Relaxed crystal structures

Fe6PtAl (R-3m), relaxed in r2SCAN:
{"group": "R-3m", "cell": {"a": 8.365, "c": 4.993}, "sites": [["Al", "3a", 0, 0, 0], ["Pt", "3b", 0, 0, 0.5], ["Fe", "9e", 0.5, 0, 0], ["Fe", "9d", 0.5, 0, 0.5]]}

Fe6AlSi (P4/mmm), relaxed in r2SCAN:
{"group": "P4/mmm", "cell": {"a": 4.18, "c": 5.359}, "sites": [["Al", "1a", 0, 0, 0], ["Si", "1d", 0.5, 0.5, 0.5], ["Fe", "1b", 0, 0, 0.5], ["Fe", "1c", 0.5, 0.5, 0], ["Fe", "4i", 0, 0.5, 0.2602]]}

Fe6AlSi (P4/mmm), relaxed in r2SCAN:
{"group": "P4/mmm", "cell": {"a": 3.978, "c": 5.62}, "sites": [["Al", "1a", 0, 0, 0], ["Si", "1d", 0.5, 0.5, 0.5], ["Fe", "1b", 0, 0, 0.5], ["Fe", "1c", 0.5, 0.5, 0], ["Fe", "4i", 0, 0.5, 0.2586]]}

Fe5Al (C2/m), relaxed in r2SCAN:
{"group": "C2/m", "cell": {"a": 8.64, "b": 4.067, "c": 5.022, "beta": 125.77}, "sites": [["Al", "2a", 0, 0, 0], ["Fe", "2c", 0, 0, 0.5], ["Fe", "4i", 0.3276, 0, 0.6507], ["Fe", "4i", 0.3398, 0, 0.1618]]}
